Relaxed structures: R-3m SmSI(0001) on R-3m NaScO2(10-14)

6 cells of SmSI(0001) on 5 of NaScO2(10-14), with [1-210] along [04-4-1]; the film is strained by −0.4% and −4.9% in the plane and +2.7% along its normal. The learned potential PET-MAD placed the film on the substrate, for up to three pairs of terminations. DFT then relaxed up to 6 Å on each side of the interface, with the rest of the substrate held and the rest of the film rigid, and the same atoms of each slab alone.

The interface (24 I, 40 Na, 80 O, 24 S, 40 Sc and 24 Sm atoms), relaxed in r2SCAN+rVV10:
232
Lattice="-6.31 6.4756 0 -9.465 -6.4756 0 0 0 51.2" pbc="T T F"
Na -11.042 -4.264 6.641
Na -7.887 -4.264 6.641
Na -11.042 2.211 6.641
Na -7.887 2.211 6.641
Na -4.732 2.211 6.641
O -12.622 -2.422 6.678
O -9.467 -2.422 6.678
O -6.312 -2.422 6.678
O -9.467 4.053 6.678
O -6.312 4.053 6.678
O -9.464 -6.125 6.899
Sc -14.199 -1.126 6.871
Sc -11.044 -1.126 6.871
Sc -7.889 -1.126 6.871
Sc -4.734 -1.126 6.871
O -12.619 0.351 6.899
O -9.464 0.351 6.899
O -6.309 0.351 6.899
O -3.154 0.351 6.899
Sc -7.889 5.35 6.871
O -14.198 -0.934 8.896
O -11.043 -0.934 8.896
O -7.888 -0.934 8.896
O -4.733 -0.934 8.896
O -1.578 -0.934 8.896
Sc -9.466 -5.953 8.991
Na -12.621 -2.761 9.028
Na -9.466 -2.761 9.028
Na -6.311 -2.761 9.028
Sc -12.621 0.523 8.991
Sc -9.466 0.523 8.991
Sc -6.311 0.523 8.991
Sc -3.156 0.523 8.991
Na -9.466 3.714 9.028
Na -6.311 3.714 9.028
O -11.042 -4.559 9.148
O -7.887 -4.559 9.148
O -11.042 1.916 9.148
O -7.887 1.916 9.148
O -4.732 1.916 9.148
O -9.465 -5.878 11.133
O -12.62 0.598 11.133
O -9.465 0.598 11.133
O -6.31 0.598 11.133
O -3.155 0.598 11.133
Sc -11.043 -4.448 11.261
Sc -7.888 -4.448 11.261
Na -14.197 -1.21 11.261
Na -11.043 -1.21 11.261
Na -7.888 -1.21 11.261
Na -4.732 -1.21 11.261
Sc -11.043 2.028 11.261
Sc -7.888 2.028 11.261
Sc -4.733 2.028 11.261
Na -7.888 5.265 11.261
O -12.62 -3.018 11.39
O -9.465 -3.018 11.39
O -6.31 -3.018 11.39
O -9.465 3.458 11.39
O -6.31 3.458 11.39
O -11.043 -4.341 13.392
O -7.888 -4.341 13.392
O -11.043 2.135 13.392
O -7.888 2.135 13.392
O -4.733 2.135 13.392
Na -9.465 -6.149 13.52
Sc -12.62 -2.911 13.52
Sc -9.465 -2.911 13.52
Sc -6.31 -2.911 13.52
Na -12.62 0.327 13.52
Na -9.465 0.327 13.52
Na -6.31 0.327 13.52
Na -3.155 0.327 13.52
Sc -9.465 3.565 13.52
Sc -6.31 3.565 13.52
O -14.197 -1.481 13.649
O -11.043 -1.481 13.649
O -7.888 -1.481 13.649
O -4.733 -1.481 13.649
O -7.888 4.995 13.649
O -12.62 -2.804 15.651
O -9.465 -2.804 15.651
O -6.31 -2.804 15.651
O -9.465 3.672 15.651
O -6.31 3.672 15.651
Na -11.043 -4.612 15.779
Na -7.887 -4.612 15.779
Sc -14.197 -1.374 15.779
Sc -11.043 -1.374 15.779
Sc -7.888 -1.374 15.779
Sc -4.733 -1.374 15.779
Na -11.043 1.864 15.779
Na -7.888 1.864 15.779
Na -4.733 1.864 15.779
Sc -7.888 5.102 15.779
O -9.465 -6.419 15.908
O -12.62 0.056 15.908
O -9.465 0.056 15.908
O -6.31 0.056 15.908
O -3.155 0.056 15.908
O -14.197 -1.266 17.91
O -11.043 -1.266 17.91
O -7.888 -1.266 17.91
O -4.733 -1.267 17.91
O -7.888 5.209 17.91
Sc -9.464 -6.314 18.037
Na -12.62 -3.087 18.047
Na -9.464 -3.088 18.047
Na -6.31 -3.088 18.045
Sc -12.62 0.16 18.036
Sc -9.464 0.16 18.037
Sc -6.31 0.161 18.037
Sc -3.155 0.162 18.037
Na -9.465 3.387 18.044
Na -6.31 3.388 18.045
O -7.887 -4.901 18.177
O -11.042 1.573 18.176
O -7.887 1.574 18.18
O -4.733 1.574 18.178
O -1.578 1.575 18.18
O -9.465 -6.221 20.163
O -12.619 0.252 20.162
O -9.463 0.253 20.164
O -6.311 0.255 20.166
O -3.156 0.256 20.163
Sc -11.041 -4.828 20.325
Sc -7.886 -4.829 20.324
Na -14.198 -1.539 20.285
Na -11.039 -1.542 20.286
Na -7.887 -1.542 20.289
Na -4.735 -1.54 20.282
Sc -11.042 1.646 20.321
Sc -7.886 1.646 20.325
Sc -4.734 1.649 20.324
Na -7.887 4.935 20.275
O -9.464 -3.371 20.426
O -6.309 -3.369 20.419
O -9.465 3.105 20.414
O -6.31 3.106 20.418
O -3.155 3.108 20.422
O -11.047 -4.667 22.417
O -7.878 -4.672 22.411
Sc -12.621 -3.191 22.448
Sc -6.306 -3.192 22.448
O -11.038 1.807 22.406
O -7.889 1.818 22.421
O -4.737 1.818 22.413
Sc -9.465 3.291 22.438
Sc -6.313 3.292 22.446
Sc -9.463 -3.197 22.457
O -11.035 -1.891 22.641
O -4.732 -1.883 22.634
Na -3.151 -0.042 22.644
O -7.894 4.601 22.612
O -4.734 4.591 22.647
O -7.884 -1.897 22.65
Na -12.62 -0.036 22.658
Na -9.468 -0.039 22.661
Na -6.305 -0.037 22.681
Na -6.311 6.436 22.667
I -9.206 -4.678 25.835
I -12.361 -1.458 25.871
I -8.142 -0.378 25.86
I -3.934 0.692 25.854
I -11.295 2.843 25.853
I -7.069 3.908 25.871
Sm -11.645 -3.987 27.91
Sm -7.437 -2.906 27.906
Sm -3.23 -1.828 27.908
Sm -14.791 -0.762 27.914
Sm -10.597 0.324 27.913
Sm -6.396 1.41 27.916
S -9.878 -2.145 28.749
S -5.672 -1.064 28.746
S -1.464 0.016 28.74
S -13.042 1.1 28.746
S -8.838 2.178 28.751
S -4.62 3.247 28.756
S -11.662 -4.051 30.797
S -7.455 -2.971 30.797
S -3.249 -1.892 30.797
S -14.817 -0.813 30.797
S -10.611 0.266 30.797
S -6.404 1.346 30.797
Sm -9.899 -2.208 31.631
Sm -5.693 -1.129 31.631
Sm -1.486 -0.05 31.631
Sm -13.054 1.03 31.631
Sm -8.848 2.109 31.631
Sm -4.641 3.188 31.631
I -9.199 -4.743 33.674
I -12.354 -1.506 33.674
I -8.148 -0.426 33.674
I -3.941 0.653 33.674
I -11.303 2.812 33.674
I -7.096 3.891 33.674
I -11.65 -3.983 37.042
I -7.443 -2.904 37.042
I -3.237 -1.825 37.042
I -14.805 -0.745 37.042
I -10.598 0.334 37.042
I -6.392 1.413 37.042
Sm -9.898 -2.205 39.089
Sm -5.691 -1.125 39.089
Sm -1.485 -0.046 39.089
Sm -13.053 1.033 39.089
Sm -8.846 2.113 39.089
Sm -4.64 3.192 39.089
S -9.187 -4.678 39.921
S -12.342 -1.44 39.921
S -8.135 -0.361 39.921
S -3.929 0.718 39.921
S -11.29 2.877 39.921
S -7.084 3.956 39.921
S -9.918 -2.266 41.918
S -5.712 -1.187 41.918
S -1.505 -0.107 41.918
S -13.073 0.972 41.918
S -8.867 2.051 41.918
S -4.66 3.131 41.918
Sm -9.207 -4.74 42.7
Sm -12.362 -1.503 42.7
Sm -8.155 -0.423 42.7
Sm -3.949 0.656 42.7
Sm -11.31 2.815 42.7
Sm -7.104 3.894 42.7
I -11.663 -4.04 44.692
I -7.457 -2.96 44.692
I -3.25 -1.881 44.692
I -14.818 -0.802 44.692
I -10.611 0.278 44.692
I -6.405 1.357 44.692

The strained slab of R-3m SmSI(0001) alone (24 I, 24 S and 24 Sm atoms), relaxed in r2SCAN+rVV10:
72
Lattice="-6.31 6.4756 0 -9.465 -6.4756 0 0 0 32" pbc="T T F"
I -9.183 -4.713 6.504
I -12.338 -1.476 6.504
I -8.132 -0.396 6.504
I -3.925 0.683 6.504
I -11.287 2.841 6.504
I -7.08 3.921 6.504
Sm -11.635 -4 8.553
Sm -7.428 -2.921 8.553
Sm -3.222 -1.842 8.553
Sm -14.79 -0.763 8.553
Sm -10.583 0.317 8.553
Sm -6.377 1.396 8.553
S -9.872 -2.154 9.397
S -5.665 -1.075 9.397
S -1.459 0.005 9.397
S -13.027 1.084 9.397
S -8.82 2.163 9.397
S -4.614 3.242 9.397
S -11.653 -4.065 11.445
S -7.446 -2.986 11.445
S -3.239 -1.907 11.445
S -14.808 -0.827 11.445
S -10.601 0.252 11.445
S -6.394 1.331 11.445
Sm -9.89 -2.223 12.278
Sm -5.683 -1.143 12.278
Sm -1.476 -0.064 12.278
Sm -13.045 1.015 12.278
Sm -8.838 2.095 12.278
Sm -4.631 3.174 12.278
I -9.19 -4.758 14.322
I -12.345 -1.52 14.322
I -8.138 -0.441 14.322
I -3.932 0.639 14.322
I -11.293 2.797 14.322
I -7.087 3.876 14.322
I -11.64 -3.998 17.69
I -7.434 -2.918 17.69
I -3.227 -1.839 17.69
I -14.795 -0.76 17.69
I -10.589 0.319 17.69
I -6.382 1.399 17.69
Sm -9.888 -2.219 19.736
Sm -5.682 -1.14 19.736
Sm -1.475 -0.06 19.736
Sm -13.043 1.019 19.736
Sm -8.837 2.098 19.736
Sm -4.63 3.177 19.736
S -9.178 -4.693 20.569
S -12.333 -1.455 20.569
S -8.126 -0.375 20.569
S -3.919 0.704 20.569
S -11.281 2.862 20.569
S -7.074 3.942 20.569
S -9.909 -2.28 22.566
S -5.702 -1.201 22.566
S -1.496 -0.122 22.566
S -13.064 0.958 22.566
S -8.857 2.037 22.566
S -4.651 3.116 22.566
Sm -9.197 -4.755 23.348
Sm -12.353 -1.517 23.348
Sm -8.146 -0.438 23.348
Sm -3.939 0.642 23.348
Sm -11.301 2.8 23.348
Sm -7.094 3.88 23.348
I -11.654 -4.054 25.339
I -7.447 -2.975 25.339
I -3.24 -1.895 25.339
I -14.809 -0.816 25.339
I -10.602 0.263 25.339
I -6.395 1.342 25.339
